Relaxed crystal structures

NaAgI2 (R-3m), relaxed in r2SCAN:
{"group": "R-3m", "cell": {"a": 4.459, "c": 21.724}, "sites": [["Ag", "3a", 0, 0, 0], ["Na", "3b", 0, 0, 0.5], ["I", "6c", 0, 0, 0.2548]]}

AgAuBr2 (C2/m), relaxed in r2SCAN:
{"group": "C2/m", "cell": {"a": 7.682, "b": 4.016, "c": 7.278, "beta": 89.17}, "sites": [["Ag", "2a", 0, 0, 0], ["Au", "2d", 0.5, 0, 0.5], ["Br", "4i", 0.6592, 0, 0.2108]]}

Ag2YTe2I (R3m), relaxed in r2SCAN:
{"group": "R3m", "cell": {"a": 4.516, "c": 33.646}, "sites": [["Y", "3a", 0, 0, 0], ["Te", "3a", 0, 0, 0.3873], ["Te", "3a", 0, 0, 0.6193], ["Ag", "3a", 0, 0, 0.752], ["Ag", "3a", 0, 0, 0.5378], ["I", "3a", 0, 0, 0.8358]]}

AgBr (P63/mmc), relaxed in r2SCAN:
{"group": "P6_3/mmc", "cell": {"a": 4.709, "c": 6}, "sites": [["Ag", "2c", "1/3", "2/3", 0.25], ["Br", "2d", "1/3", "2/3", 0.75]]}
